Relaxed structures from a DFT study of these cases:
- an O vacancy with added N near the interface of amorphous Al2O3 on amorphous InGaZn4O7
- an O vacancy near the interface of amorphous Al2O3 on amorphous InGaZn4O7

They can include metastable forms and reference structures, such as a clean host or a free molecule. Learned potentials proposed many of the starting structures, and made any amorphous part.

A periodic cell (Al52Ga11In11NO154Zn44, charge +1), relaxed in r2SCAN:
273
Lattice="11 0 0 0 11 0 0 0 25.5228" pbc="T T T"
O 2.174 0.336 -0.001
Zn 3.567 4.445 0.03
Al 3.61 1.37 0.078
N 5.491 3.953 0.115
Zn 0.572 1.345 0.278
O 8.624 7.773 0.282
Al 10.75 4.582 0.374
Zn 2.268 7.012 0.394
Zn 5.106 8.667 0.418
Ga 6.645 0.509 0.542
Zn 10.576 7.93 0.527
O 6.977 9.726 0.612
O 3.214 8.869 0.769
In 7.793 5.82 0.881
Zn 8.649 2.274 1.488
O 3.002 5.646 1.455
O 6.057 7.276 1.479
O 3.981 1.905 1.711
O 10.456 1.572 1.887
O 6.886 1.389 2.132
O 7.86 3.975 2.145
O 0.88 7.64 2.115
O 10.898 4.498 2.16
In 7.751 8.495 2.202
In 5.742 3.255 2.295
Zn 4.498 6.554 2.387
Zn 1.387 5.735 2.618
O 8.711 6.623 2.688
Zn 2.39 8.936 2.651
Zn 10.778 10.908 2.867
O 9.562 9.394 2.982
O 1.717 10.717 3
Ga 3.081 0.987 3.076
Zn 0.379 2.806 3.2
O 4.909 4.934 3.353
Zn 10.513 7.724 3.602
O 3.813 7.947 3.627
O 6.967 9.646 3.703
O 4.44 0.025 3.838
O 2.206 2.471 3.824
In 8.998 4.815 3.753
Zn 6.344 0.676 3.889
O 5.544 2.563 4.386
O 1.993 5.492 4.471
Zn 5.269 8.999 4.466
Ga 8.675 10.055 4.641
In 3.471 3.879 4.689
O 10.315 0.186 4.831
O 10.263 3.371 4.757
Zn 5.764 5.801 4.871
O 0.95 8.391 4.885
O 10.014 6.302 5.088
Zn 2.64 7.333 5.097
O 7.59 5.059 5.334
O 7.705 0.479 5.391
Zn 0.999 10.317 5.362
O 6.384 7.435 5.588
Zn 4.325 0.568 5.712
In 0.445 4.843 5.795
O 8.973 8.645 5.783
Zn 9.475 1.608 5.945
Ga 8.15 6.899 5.952
O 4.687 4.69 6.121
O 2.481 0.276 6.194
In 6.485 3.274 6.208
O 5.067 9.795 6.232
O 1.907 3.605 6.68
In 10.775 7.939 6.659
O 3.31 7.746 6.848
Zn 6.667 10.828 6.929
O 5.431 1.494 7.044
Zn 1.578 1.684 7.044
O 8.242 2.509 7.157
Zn 5.414 8.188 7.273
O 0.81 9.544 7.428
Zn 2.908 9.626 7.4
O 0.635 6.172 7.475
O 10.76 1.516 7.6
O 8.806 6.939 7.754
Zn 4.715 5.136 8.005
O 6.277 4.052 8.239
Zn 2.41 6.812 8.241
O 6.787 9.607 8.416
Ga 2.021 3.859 8.545
O 5.634 6.773 8.547
Zn 4.278 1.212 8.583
Zn 9.753 2.896 8.551
Zn 0.094 10.869 8.636
Zn 7.038 2.363 8.796
O 2.611 2.144 8.914
Zn 7.327 5.638 8.88
O 3.893 10.327 8.936
Zn 10.277 5.739 8.966
O 3.158 5.144 9.16
In 8.379 8.53 9.204
O 8.824 4.492 9.342
O 0.433 4.015 9.423
O 9.565 10.166 9.681
O 5.732 1.401 9.935
O 2.374 7.76 9.855
O 8.604 2.057 10.067
Zn 5.717 10.235 10.061
O 10.444 7.176 10.253
O 1.198 10.988 10.255
O 7.548 7.077 10.438
Zn 5.544 7.293 10.404
In 2.872 9.627 10.693
Ga 8.594 0.387 10.809
In 2.169 1.713 10.986
Ga 1.091 7.286 11.049
Ga 8.448 3.689 11.1
Zn 3.485 5.121 11.227
O 6.625 3.916 11.33
O 4.788 8.855 11.252
O 7.23 10.323 11.294
Ga 5.439 2.483 11.38
Zn 0.437 4.404 11.38
Zn 10.82 10.013 11.409
O 3.739 3.201 11.563
Zn 9.001 6.945 11.745
O 3.5 0.328 11.82
O 9.633 4.943 11.829
O 4.954 6.146 11.941
O 1.715 5.787 12.032
O 1.21 8.829 12.046
O 9.788 0.429 12.194
O 0.745 2.668 12.17
O 9.409 8.648 12.646
Zn 6.482 5.308 12.754
O 8.456 2.644 12.863
Zn 4.739 7.841 12.972
Zn 7.754 9.58 12.992
O 5.652 1.619 13.111
Ga 10.188 1.995 13.135
Al 4.14 0.537 13.418
O 8.012 6.221 13.592
Zn 0.019 8.581 13.675
Zn 9.669 5.264 13.777
O 3.011 7.529 13.857
Zn 4.301 3.282 13.985
Al 1.992 6.077 13.992
Ga 7.112 2.426 14.09
Zn 1.587 2.663 14.134
O 6.357 8.309 14.081
O 2.71 4.431 14.199
O 0.203 6.656 14.191
O 3.22 1.661 14.313
O 6.179 4.071 14.312
O 4.237 9.975 14.32
O 0.209 1.231 14.414
O 10.501 3.699 14.377
O 7.213 10.643 14.566
O 1.24 9.602 14.838
Al 7.591 7.301 14.947
Al 2.865 8.912 14.922
Al 5.808 9.741 15.208
Al 0.358 10.972 15.541
O 7.784 1.886 15.743
O 9.083 7.78 15.819
Al 8.132 0.179 15.939
O 9.703 10.394 15.949
Al 5.881 4.764 16.03
O 4.348 5.711 15.964
O 1.803 6.025 15.954
Al 0.142 6.705 16.018
O 4.574 3.26 16.134
Al 10.734 3.745 16.093
Al 2.953 4.452 16.09
O 1.481 3.251 16.227
O 6.856 6.349 16.22
O 5.311 0.151 16.538
O 10.087 5.387 16.573
O 3.191 8.405 16.577
O 6.429 8.902 16.648
O 7.356 4.123 16.997
Al 9.715 8.938 16.965
O 0.89 0.499 17.055
Al 4.806 1.783 17.058
O 0.316 8.171 17.065
O 9.834 2.822 17.227
Al 3.502 6.518 17.355
Al 1.597 1.975 17.474
Al 7.929 2.491 17.518
Al 8.513 5.356 17.509
O 7.732 0.044 17.698
Al 6.442 7.456 17.753
Al 1.904 8.636 17.794
O 3.262 1.514 17.914
O 3.049 4.756 17.87
Al 6.083 10.255 17.928
O 6.117 2.291 18.206
O 5.022 6.575 18.386
O 7.786 6.592 18.567
O 2.42 7.2 18.619
O 9.415 9.373 18.671
O 2.164 10.002 18.835
O 1.075 2.924 18.874
O 5.992 8.83 18.996
O 8.763 1.887 19.101
Al 10.173 3.042 19.076
O 9.159 4.544 19.073
Al 8.915 0.118 19.221
Al 3.259 0.326 19.227
O 5.005 0.03 19.376
Al 2.45 4.149 19.359
Al 5.686 3.133 19.681
O 3.881 3.161 20.02
Al 5.197 6.007 20.042
O 6.425 4.724 20.051
O 1.175 5.252 20.082
Al 8.172 5.557 20.145
Al 9.923 8.42 20.067
O 0.659 8.356 20.172
O 10.618 0.188 20.253
Al 2.029 6.947 20.324
Al 4.959 8.79 20.425
Al 1.13 10.087 20.407
O 9.307 6.895 20.529
O 7.711 10.833 20.537
O 3.607 5.677 20.666
O 2.367 0.416 20.771
Al 6.069 0.386 20.876
O 10.558 2.975 20.925
O 3.268 8.419 20.963
O 5.808 2.102 21.104
O 5.843 7.318 21.093
Al 0.63 4.278 21.411
O 9.334 9.073 21.641
Al 10.762 1.369 21.653
O 5.34 9.953 21.695
Al 4.105 2.685 21.775
O 2.278 3.699 22.046
O 8.342 5.44 22.079
O 1.855 6.662 22.144
Al 8.367 10.485 22.188
Al 8.958 7.206 22.254
O 0.873 10.055 22.353
Al 3.333 5.381 22.494
Al 2.317 0.316 22.567
O 9.286 1.042 22.552
O 3.937 1.16 22.709
O 4.76 4.116 22.715
Al 2.931 8.117 22.734
O 1.065 1.616 22.931
Al 5.838 7.618 22.862
O 6.828 0.389 22.962
O 10.867 4.751 22.954
O 4.257 6.909 23.166
O 7.542 7.55 23.305
O 10.412 7.454 23.278
O 7.654 3.289 23.378
Al 9.062 4.501 23.351
Al 10.569 9.27 23.399
Al 5.049 10.67 23.384
O 3.225 9.884 23.477
Al 7.988 1.58 23.607
Al 0.842 6.361 23.666
Al 1.669 3.254 23.784
Al 6.071 3.95 23.855
O 8.859 9.849 23.856
O 2.322 5.105 24.059
O 5.765 9.002 24.073
O 1.934 7.886 24.228
O 3.057 2.741 24.741
Al 7.677 8.817 24.65
Al 2.104 9.595 25.017
O 5.061 0.487 25.077
O 0.444 3.159 25.133
O 9.148 4.733 25.122
O 6.267 5.245 25.061
O 0.271 9.551 25.079
O 8.083 1.416 25.325
O 0.386 6.156 25.437

A periodic cell (Al52Ga11In11NO154Zn44, charge +2, net moment 1 μB), relaxed in r2SCAN:
273
Lattice="11 0 0 0 11 0 0 0 25.5228" pbc="T T T"
O 2.18 0.383 0.005
Zn 3.453 4.441 0.049
Al 3.613 1.41 0.108
O 8.597 7.759 0.242
Zn 0.549 1.351 0.275
Al 10.761 4.592 0.377
Zn 2.245 7.061 0.421
Zn 10.56 7.935 0.517
Zn 5.084 8.627 0.455
Ga 6.646 0.513 0.577
O 7.016 9.749 0.665
O 3.198 8.889 0.79
In 7.815 5.839 0.896
O 3.047 5.659 1.424
Zn 8.632 2.301 1.495
O 6.073 7.226 1.466
O 3.966 1.983 1.732
O 10.43 1.59 1.875
O 7.792 4.002 2.137
O 0.895 7.628 2.108
O 6.874 1.415 2.159
O 10.896 4.506 2.16
In 7.766 8.498 2.208
In 5.713 3.226 2.422
Zn 4.516 6.553 2.429
Zn 1.394 5.734 2.624
O 8.743 6.63 2.676
Zn 2.386 8.954 2.682
Zn 10.775 10.921 2.864
O 9.572 9.395 2.973
O 1.711 10.741 2.959
Ga 3.068 1.005 3.092
Zn 0.364 2.808 3.205
O 4.878 4.917 3.382
Zn 10.523 7.73 3.613
O 3.815 7.945 3.628
O 6.969 9.634 3.71
O 4.435 0.03 3.814
O 2.189 2.483 3.829
In 8.985 4.825 3.763
Zn 6.348 0.639 3.909
O 5.519 2.53 4.451
O 1.981 5.498 4.472
Zn 5.276 8.982 4.487
Ga 8.685 10.056 4.643
O 10.246 3.376 4.749
O 10.316 0.192 4.822
In 3.419 3.873 4.772
Zn 5.745 5.794 4.912
O 0.952 8.396 4.881
O 10.005 6.298 5.086
Zn 2.634 7.336 5.108
O 7.577 5.056 5.334
O 7.708 0.472 5.394
Zn 0.982 10.319 5.396
O 6.384 7.437 5.59
Zn 4.339 0.584 5.704
In 0.426 4.844 5.803
O 8.986 8.639 5.765
Zn 9.476 1.605 5.952
Ga 8.149 6.905 5.964
O 4.684 4.688 6.15
O 2.492 0.284 6.172
In 6.489 3.269 6.241
O 5.062 9.803 6.229
O 1.914 3.606 6.663
In 10.771 7.939 6.679
O 3.324 7.745 6.846
Zn 6.67 10.829 6.941
O 5.442 1.486 7.061
Zn 1.592 1.674 7.059
O 8.25 2.504 7.164
Zn 5.431 8.202 7.293
O 0.821 9.553 7.409
Zn 2.934 9.632 7.385
O 0.642 6.17 7.47
O 10.769 1.514 7.589
O 8.824 6.955 7.753
Zn 4.726 5.132 8.038
Zn 2.421 6.813 8.238
O 6.283 4.043 8.259
O 6.786 9.583 8.403
Ga 2.029 3.859 8.54
O 5.649 6.77 8.549
Zn 4.287 1.209 8.596
Zn 9.767 2.892 8.554
Zn 0.107 10.869 8.635
Zn 7.049 2.356 8.813
O 2.615 2.14 8.899
Zn 7.335 5.634 8.9
O 3.899 10.322 8.933
Zn 10.283 5.735 8.973
O 3.155 5.144 9.161
In 8.379 8.533 9.236
O 8.832 4.486 9.339
O 0.438 4.007 9.412
O 9.583 10.164 9.667
O 2.373 7.761 9.846
O 5.743 1.387 9.944
O 8.619 2.052 10.064
Zn 5.717 10.226 10.057
O 10.45 7.174 10.252
O 1.204 10.985 10.252
O 7.557 7.061 10.447
Zn 5.554 7.284 10.409
In 2.877 9.621 10.691
Ga 8.61 0.379 10.796
In 2.173 1.707 10.984
Ga 1.098 7.279 11.047
Ga 8.455 3.682 11.102
Zn 3.486 5.112 11.235
O 4.793 8.848 11.248
O 7.264 10.272 11.246
O 6.631 3.909 11.328
Ga 5.44 2.481 11.38
Zn 0.452 4.392 11.377
Zn 10.831 10.007 11.413
O 3.737 3.191 11.549
O 3.502 0.321 11.818
O 9.649 4.927 11.824
Zn 9.014 6.925 11.752
O 4.963 6.132 11.937
O 1.722 5.779 12.027
O 1.224 8.823 12.043
O 9.783 0.413 12.197
O 0.746 2.655 12.168
O 9.432 8.632 12.64
Zn 6.487 5.296 12.76
O 8.459 2.634 12.853
Zn 4.744 7.824 12.961
Zn 7.783 9.57 12.963
O 5.653 1.61 13.103
Ga 10.19 1.984 13.132
Al 4.147 0.528 13.412
O 8.03 6.199 13.583
Zn 0.041 8.559 13.672
Zn 9.683 5.235 13.773
O 3.023 7.515 13.854
Zn 4.299 3.27 14.003
Al 1.994 6.067 13.997
O 6.39 8.292 14.044
Ga 7.112 2.42 14.076
Zn 1.587 2.638 14.137
O 2.694 4.409 14.2
O 0.206 6.631 14.181
O 3.228 1.641 14.324
O 6.172 4.056 14.317
O 4.265 9.962 14.311
O 0.21 1.208 14.407
O 10.493 3.666 14.389
O 7.232 10.658 14.527
O 1.262 9.587 14.831
Al 7.621 7.284 14.937
Al 2.886 8.902 14.912
Al 5.855 9.711 15.15
Al 0.376 10.949 15.532
O 7.79 1.889 15.727
O 9.139 7.726 15.808
Al 8.179 0.191 15.886
O 4.336 5.686 15.936
O 9.718 10.359 15.924
Al 5.872 4.745 16.037
O 1.796 6.03 15.954
Al 0.11 6.7 16.011
Al 10.726 3.711 16.105
Al 2.937 4.44 16.086
O 1.478 3.226 16.238
O 4.571 3.233 16.154
O 6.857 6.322 16.189
O 5.315 0.112 16.564
O 10.091 5.352 16.588
O 3.205 8.406 16.57
O 6.579 8.89 16.57
O 0.894 0.485 17.048
O 7.325 4.091 17.047
Al 9.716 8.919 16.962
Al 4.794 1.751 17.068
O 0.32 8.168 17.069
O 9.813 2.801 17.249
Al 3.486 6.52 17.318
Al 1.605 1.953 17.487
Al 7.911 2.438 17.534
Al 8.522 5.308 17.524
O 7.78 0.094 17.664
Al 6.456 7.432 17.701
Al 1.907 8.645 17.78
Al 6.201 10.216 17.827
O 3.036 4.761 17.857
O 3.271 1.47 17.953
O 6.093 2.214 18.242
O 5.027 6.562 18.316
O 7.793 6.582 18.54
O 2.431 7.215 18.61
O 9.377 9.358 18.668
O 1.069 2.917 18.877
O 5.971 8.847 18.882
O 2.124 10 18.852
O 8.745 1.886 19.144
Al 10.156 3.034 19.093
O 9.151 4.542 19.112
Al 8.909 0.117 19.248
Al 3.207 0.315 19.29
Al 2.435 4.155 19.339
Al 5.68 3.137 19.681
O 4.874 10.867 19.677
O 3.872 3.178 20.001
Al 5.175 6.058 19.993
O 6.399 4.745 20.052
O 1.17 5.255 20.081
Al 8.126 5.572 20.137
Al 9.894 8.401 20.063
O 0.626 8.329 20.172
O 10.585 0.163 20.263
Al 2.015 6.964 20.306
Al 4.907 8.937 20.313
Al 1.102 10.055 20.422
O 7.67 10.814 20.549
O 3.589 5.724 20.642
O 9.244 6.898 20.559
O 2.257 0.463 20.787
O 10.567 2.961 20.942
O 3.219 8.525 20.946
Al 6.055 0.383 21.044
O 5.798 7.395 20.959
O 5.798 2.13 21.123
Al 0.644 4.267 21.401
Al 10.777 1.351 21.654
Al 4.064 2.709 21.749
O 9.363 9.082 21.651
O 5.44 9.746 21.856
O 2.285 3.675 22.036
O 1.851 6.702 22.135
O 8.278 5.476 22.163
Al 8.379 10.469 22.178
Al 8.908 7.237 22.275
O 0.87 10.042 22.373
Al 3.366 5.48 22.467
Al 2.301 0.32 22.573
O 9.294 1.022 22.55
O 4.748 4.176 22.646
O 3.954 1.138 22.661
Al 5.781 7.943 22.679
Al 2.901 8.177 22.712
O 6.793 0.423 22.934
O 10.89 4.759 22.948
O 1.062 1.617 22.978
O 4.281 7.035 23.099
O 7.464 7.71 23.206
O 7.728 3.273 23.319
Al 9.109 4.512 23.343
O 10.377 7.457 23.306
Al 10.55 9.278 23.412
O 3.212 9.923 23.509
Al 5.019 10.672 23.473
Al 8.003 1.564 23.606
Al 6.162 4.007 23.605
Al 0.847 6.392 23.657
Al 1.69 3.266 23.763
O 8.84 9.884 23.872
O 2.351 5.137 24.025
O 1.923 7.914 24.229
O 5.742 9.069 24.197
O 3.141 2.788 24.708
Al 7.635 8.848 24.65
O 6.269 5.119 25.036
Al 2.093 9.624 25.037
O 5.064 0.544 25.113
O 9.146 4.72 25.13
O 0.258 9.576 25.099
O 0.516 3.191 25.154
O 8.043 1.456 25.328
O 0.396 6.16 25.431
N 5.62 3.929 25.474

A periodic cell (Al52Ga11In11NO154Zn44, charge +3), relaxed in r2SCAN:
273
Lattice="11 0 0 0 11 0 0 0 25.5228" pbc="T T T"
Zn 3.561 4.439 0.011
O 2.18 0.348 0.078
Al 3.607 1.389 0.129
N 5.527 3.945 0.091
Zn 0.551 1.347 0.243
O 8.61 7.77 0.256
Al 10.768 4.593 0.379
Zn 2.301 7.01 0.359
Zn 10.58 7.927 0.483
Zn 5.104 8.642 0.454
Ga 6.661 0.524 0.562
O 7.029 9.759 0.666
O 3.209 8.867 0.789
In 7.82 5.844 0.896
O 3.05 5.646 1.431
Zn 8.65 2.307 1.476
O 6.082 7.273 1.516
O 3.968 1.941 1.759
O 10.453 1.586 1.878
O 7.841 4.003 2.15
O 0.894 7.634 2.111
O 6.896 1.416 2.15
O 10.911 4.51 2.17
In 7.781 8.519 2.209
In 5.737 3.251 2.339
Zn 4.518 6.548 2.409
Zn 1.415 5.743 2.602
Zn 2.393 8.926 2.647
O 8.751 6.646 2.693
Zn 10.766 10.928 2.845
O 9.586 9.394 3.018
Ga 3.079 0.989 3.109
O 1.715 10.703 3.09
Zn 0.372 2.815 3.202
O 4.895 4.919 3.385
Zn 10.537 7.707 3.583
O 3.832 7.946 3.641
O 7 9.666 3.738
In 8.998 4.831 3.756
O 4.452 0.021 3.855
Zn 6.372 0.663 3.89
O 2.189 2.461 3.861
O 5.556 2.526 4.415
O 1.992 5.514 4.474
Zn 5.292 8.995 4.456
In 3.435 3.887 4.719
Ga 8.717 10.056 4.669
O 10.337 0.203 4.836
O 10.253 3.385 4.767
Zn 5.754 5.808 4.894
O 0.975 8.393 4.887
O 9.997 6.331 5.106
Zn 2.664 7.346 5.112
Zn 1.079 10.343 5.246
O 7.582 5.064 5.333
O 7.745 0.494 5.423
O 6.38 7.44 5.616
Zn 4.356 0.585 5.723
In 0.434 4.865 5.795
O 8.961 8.676 5.861
Zn 9.479 1.605 5.955
Ga 8.155 6.905 5.972
O 4.693 4.668 6.135
O 2.51 0.282 6.195
In 6.495 3.278 6.189
O 5.111 9.806 6.224
In 10.794 7.977 6.645
O 1.899 3.614 6.668
O 3.358 7.778 6.874
Zn 6.696 10.825 6.941
Zn 1.564 1.685 7.009
O 5.459 1.488 7.079
O 8.239 2.515 7.166
Zn 5.408 8.217 7.293
O 0.833 9.557 7.444
Zn 2.854 9.645 7.434
O 0.641 6.207 7.464
O 10.747 1.526 7.583
O 8.766 6.904 7.779
Zn 4.713 5.106 8.014
O 6.305 4.061 8.238
Zn 2.416 6.808 8.236
O 6.73 9.54 8.405
Ga 2.017 3.847 8.538
O 5.64 6.755 8.527
Zn 4.263 1.215 8.595
Zn 9.769 2.906 8.569
Zn 0.084 10.878 8.627
Zn 7.026 2.348 8.787
O 2.58 2.119 8.891
Zn 7.335 5.637 8.883
Zn 10.274 5.751 8.949
O 3.892 10.318 8.95
O 3.155 5.137 9.143
In 8.379 8.511 9.22
O 8.82 4.496 9.35
O 0.419 4.027 9.396
O 9.541 10.173 9.636
O 5.733 1.39 9.936
O 2.366 7.753 9.851
O 8.589 2.056 10.045
Zn 5.687 10.221 10.06
O 10.416 7.181 10.247
O 1.172 10.975 10.257
O 7.529 7.051 10.432
Zn 5.525 7.261 10.398
In 2.847 9.608 10.711
Ga 8.577 0.384 10.773
In 2.157 1.701 10.986
Ga 1.071 7.272 11.037
Ga 8.424 3.672 11.112
Zn 3.464 5.104 11.243
O 4.787 8.837 11.233
O 7.237 10.26 11.224
O 6.601 3.918 11.315
Ga 5.418 2.483 11.382
Zn 0.425 4.389 11.371
Zn 10.793 10.002 11.412
O 3.711 3.183 11.496
O 3.496 0.308 11.807
O 9.622 4.92 11.822
Zn 8.983 6.918 11.752
O 4.947 6.139 11.927
O 1.699 5.774 12.007
O 1.192 8.822 12.028
O 0.717 2.65 12.147
O 9.745 0.415 12.173
O 9.413 8.658 12.602
O 8.432 2.621 12.839
Zn 6.471 5.292 12.766
Zn 4.743 7.825 12.979
Zn 7.756 9.585 12.969
O 5.634 1.611 13.096
Ga 10.169 1.983 13.127
Al 4.133 0.519 13.409
O 8.021 6.222 13.563
Zn 0.011 8.561 13.673
Zn 9.658 5.226 13.778
O 3.003 7.513 13.833
Al 1.97 6.062 13.986
O 6.385 8.315 14.035
Ga 7.099 2.408 14.086
Zn 1.571 2.637 14.129
Zn 4.298 3.258 14.054
O 0.173 6.634 14.145
O 2.688 4.404 14.174
O 3.207 1.637 14.304
O 6.173 4.058 14.313
O 4.25 9.955 14.31
O 0.21 1.181 14.366
O 10.469 3.647 14.378
O 7.212 10.678 14.52
O 1.243 9.575 14.821
Al 7.607 7.299 14.938
Al 2.869 8.889 14.914
Al 5.84 9.731 15.174
Al 0.359 10.944 15.523
O 7.786 1.889 15.729
O 9.148 7.728 15.783
Al 8.154 0.184 15.903
O 4.311 5.68 15.931
O 1.75 6.009 15.908
O 9.7 10.358 15.917
Al 5.869 4.754 16.041
Al 0.077 6.708 15.987
O 4.574 3.231 16.145
Al 10.72 3.709 16.099
Al 2.898 4.46 16.076
O 1.469 3.219 16.218
O 6.807 6.345 16.157
O 5.314 0.11 16.562
O 10.081 5.348 16.562
O 3.195 8.383 16.565
O 6.6 8.907 16.572
O 0.887 0.494 17.028
O 7.335 4.104 17.037
Al 9.709 8.918 16.964
Al 4.801 1.756 17.071
O 0.314 8.16 17.062
O 9.807 2.81 17.25
Al 3.513 6.514 17.344
Al 1.609 1.952 17.48
Al 7.91 2.442 17.538
Al 8.555 5.28 17.551
O 7.766 0.105 17.679
Al 6.467 7.425 17.695
O 3.015 4.762 17.846
Al 1.899 8.627 17.787
O 3.276 1.472 17.945
Al 6.18 10.226 17.868
O 6.098 2.232 18.234
O 5.049 6.527 18.319
O 7.812 6.573 18.511
O 2.446 7.206 18.616
O 9.389 9.378 18.663
O 2.134 10.001 18.831
O 1.075 2.915 18.866
O 5.967 8.814 18.875
O 8.751 1.895 19.149
Al 10.171 3.031 19.102
O 9.18 4.547 19.126
Al 8.916 0.127 19.253
Al 3.231 0.304 19.272
Al 2.442 4.148 19.341
O 4.92 10.864 19.612
Al 5.694 3.14 19.687
O 3.885 3.189 20.009
Al 5.197 6.046 20.009
O 6.424 4.742 20.054
O 1.185 5.25 20.086
Al 9.909 8.432 20.065
Al 8.147 5.575 20.152
O 0.641 8.333 20.156
O 10.603 0.172 20.265
Al 2.031 6.955 20.314
Al 4.921 8.912 20.318
Al 1.124 10.059 20.418
O 9.221 6.946 20.536
O 7.684 10.806 20.552
O 3.611 5.721 20.657
O 2.298 0.449 20.776
O 10.588 2.965 20.942
O 3.229 8.517 20.941
Al 6.067 0.375 21.035
O 5.815 7.389 20.97
O 5.804 2.116 21.111
Al 0.658 4.272 21.415
Al 10.78 1.359 21.661
O 9.4 9.107 21.665
Al 4.092 2.713 21.764
O 5.437 9.759 21.841
O 2.297 3.683 22.054
O 8.341 5.474 22.127
O 1.861 6.692 22.14
Al 8.39 10.483 22.19
Al 8.926 7.239 22.267
O 0.898 10.033 22.362
O 9.286 1.052 22.548
Al 3.384 5.469 22.483
Al 2.319 0.319 22.563
O 3.967 1.138 22.664
O 4.762 4.158 22.703
Al 5.796 7.928 22.693
Al 2.908 8.177 22.711
O 6.799 0.426 22.935
O 1.07 1.604 22.977
O 10.902 4.754 22.964
O 4.287 7.038 23.106
O 7.485 7.703 23.209
O 10.388 7.455 23.304
O 7.678 3.309 23.371
Al 9.097 4.517 23.354
Al 10.56 9.28 23.391
O 3.221 9.927 23.519
Al 5.028 10.68 23.47
Al 7.989 1.596 23.597
Al 0.847 6.383 23.653
Al 1.687 3.266 23.776
Al 6.101 3.99 23.786
O 8.854 9.89 23.875
O 2.373 5.139 24.052
O 1.927 7.915 24.224
O 5.76 9.073 24.191
Al 7.654 8.852 24.649
O 3.096 2.75 24.734
Al 2.099 9.613 25.039
O 5.067 0.544 25.117
O 0.488 3.181 25.148
O 9.158 4.737 25.137
O 6.248 5.184 25.122
O 0.265 9.578 25.086
O 8.068 1.451 25.319
O 0.412 6.159 25.435
